Relaxed structures: Pnma Ir2Si(001) on P-6m2 WC(10-11)

2 cells of Ir2Si(001) on 4 of WC(10-11), with [010] along [11-2-3]; the film is strained by +3.2% and +1.8% in the plane and −2.8% along its normal. The learned potential PET-MAD placed the film on the substrate, for up to three pairs of terminations. DFT then relaxed up to 6 Å on each side of the interface, with the rest of the substrate held and the rest of the film rigid, and the same atoms of each slab alone.

The interface (28 C, 32 Ir, 16 Si and 28 W atoms), relaxed in r2SCAN+rVV10:
104
Lattice="-1.4525 3.7887 0 -10.1672 -3.7887 0 0 0 40.32" pbc="T T F"
C -10.17 -0.844 6.737
C -7.265 -0.844 6.737
C -4.36 -0.844 6.737
C -2.908 2.945 6.737
W -8.713 -2.392 7.023
W -7.26 1.397 7.023
W -4.355 1.397 7.023
W -1.45 1.397 7.023
C -10.168 -2.931 8.58
C -8.715 0.858 8.58
C -5.81 0.858 8.58
C -2.905 0.858 8.58
W -10.168 -0.765 8.872
W -7.263 -0.765 8.872
W -4.358 -0.765 8.872
W -2.906 3.023 8.872
C -8.716 -1.276 10.475
C -5.811 -1.276 10.475
C -4.359 2.513 10.475
C -1.454 2.513 10.475
W -10.167 -2.887 10.779
W -8.715 0.901 10.779
W -5.81 0.901 10.779
W -2.905 0.901 10.779
C -10.167 0.393 12.358
C -7.262 0.393 12.358
C -4.357 0.393 12.358
C -1.452 0.393 12.358
W -8.715 -1.223 12.672
W -5.81 -1.223 12.672
W -4.357 2.566 12.672
W -1.453 2.566 12.672
C -10.167 -1.73 14.22
C -7.25 -1.732 14.246
C -2.919 2.066 14.238
C -5.812 2.064 14.269
W -10.16 0.447 14.528
W -1.471 0.452 14.531
W -7.25 0.443 14.562
W -4.368 0.449 14.569
C -1.457 3.733 16.044
C -8.698 -0.066 16.104
C -2.93 -0.031 16.141
C -5.808 -0.065 16.194
W -10.167 -1.675 16.395
W -2.931 2.133 16.432
W -7.242 -1.705 16.453
W -5.822 2.121 16.491
C -1.441 1.668 17.885
C -8.705 -2.229 17.977
C -7.292 1.576 18.034
C -4.384 1.611 18.077
W -0.014 0.01 18.157
W -8.701 -0.066 18.261
W -2.825 0.088 18.314
W -5.783 -0.019 18.414
Ir -8.77 -3.099 20.148
Si -5.958 -2.1 20.137
Ir -5.097 2.259 20.077
Si -2.4 3.295 20.41
Ir -7.755 -0.594 20.701
Ir -2.821 0.985 20.996
Ir -10.553 -1.692 21.685
Ir -5.318 0.013 21.67
Si -9.998 0.56 22.521
Si -4.912 2.403 22.489
Ir -7.675 1.346 22.655
Ir -1.227 -0.429 22.767
Ir -8.611 -1.106 23.721
Ir -3.573 0.791 23.777
Si -6.338 -0.28 23.91
Si -1.267 1.686 23.943
Ir -10.929 0.207 24.717
Ir -5.878 2.087 24.707
Ir -8.415 1.141 25.436
Ir -3.332 3.035 25.436
Si -8.904 -1.218 26.17
Si -3.82 0.676 26.17
Ir -6.095 -0.157 26.368
Ir -1.012 1.738 26.368
Ir -10.291 0.434 27.471
Ir -5.208 2.328 27.471
Si -7.481 1.495 27.668
Si -2.397 3.389 27.668
Ir -7.969 -0.867 28.401
Ir -2.885 1.027 28.401
Ir -10.528 -1.82 29.116
Ir -5.445 0.074 29.116
Si -10.054 0.521 29.898
Si -4.971 2.416 29.898
Ir -7.759 1.376 30.108
Ir -2.675 3.271 30.108
Ir -8.669 -1.129 31.093
Ir -3.585 0.766 31.093
Si -6.378 -0.273 31.308
Si -1.294 1.621 31.308
Ir -10.929 0.187 32.179
Ir -5.845 2.081 32.179
Ir -8.508 1.085 32.908
Ir -3.424 2.98 32.908
Si -9.074 -1.292 33.45
Si -3.99 0.602 33.45
Ir -6.27 -0.247 33.579
Ir -1.187 1.647 33.579

The strained slab of Pnma Ir2Si(001) alone (32 Ir and 16 Si atoms), relaxed in r2SCAN+rVV10:
48
Lattice="-1.4525 3.7887 0 -10.1672 -3.7887 0 0 0 26.88" pbc="T T F"
Ir -10.188 0.492 6.741
Ir -5.104 2.386 6.741
Si -7.389 1.548 6.87
Si -2.305 3.443 6.87
Ir -7.866 -0.803 7.427
Ir -2.783 1.091 7.427
Ir -10.502 -1.794 8.196
Ir -5.418 0.1 8.196
Si -9.999 0.557 9.015
Si -4.915 2.452 9.015
Ir -7.72 1.402 9.249
Ir -2.636 3.297 9.249
Ir -8.636 -1.1 10.263
Ir -3.553 0.795 10.263
Si -6.345 -0.249 10.45
Si -1.261 1.645 10.45
Ir -10.939 0.204 11.229
Ir -5.855 2.099 11.229
Ir -8.414 1.147 11.959
Ir -3.33 3.041 11.959
Si -8.902 -1.212 12.693
Si -3.818 0.682 12.693
Ir -6.094 -0.151 12.89
Ir -1.01 1.744 12.89
Ir -10.29 0.44 13.994
Ir -5.206 2.334 13.994
Si -7.479 1.501 14.19
Si -2.396 3.395 14.19
Ir -7.967 -0.861 14.924
Ir -2.884 1.034 14.924
Ir -10.527 -1.814 15.638
Ir -5.443 0.08 15.638
Si -10.053 0.527 16.42
Si -4.969 2.422 16.42
Ir -7.757 1.383 16.631
Ir -2.674 3.277 16.631
Ir -8.667 -1.123 17.615
Ir -3.583 0.772 17.615
Si -6.376 -0.267 17.831
Si -1.293 1.627 17.831
Ir -10.928 0.193 18.702
Ir -5.844 2.087 18.702
Ir -8.506 1.092 19.43
Ir -3.423 2.986 19.43
Si -9.072 -1.286 19.973
Si -3.989 0.608 19.973
Ir -6.269 -0.241 20.101
Ir -1.185 1.653 20.101
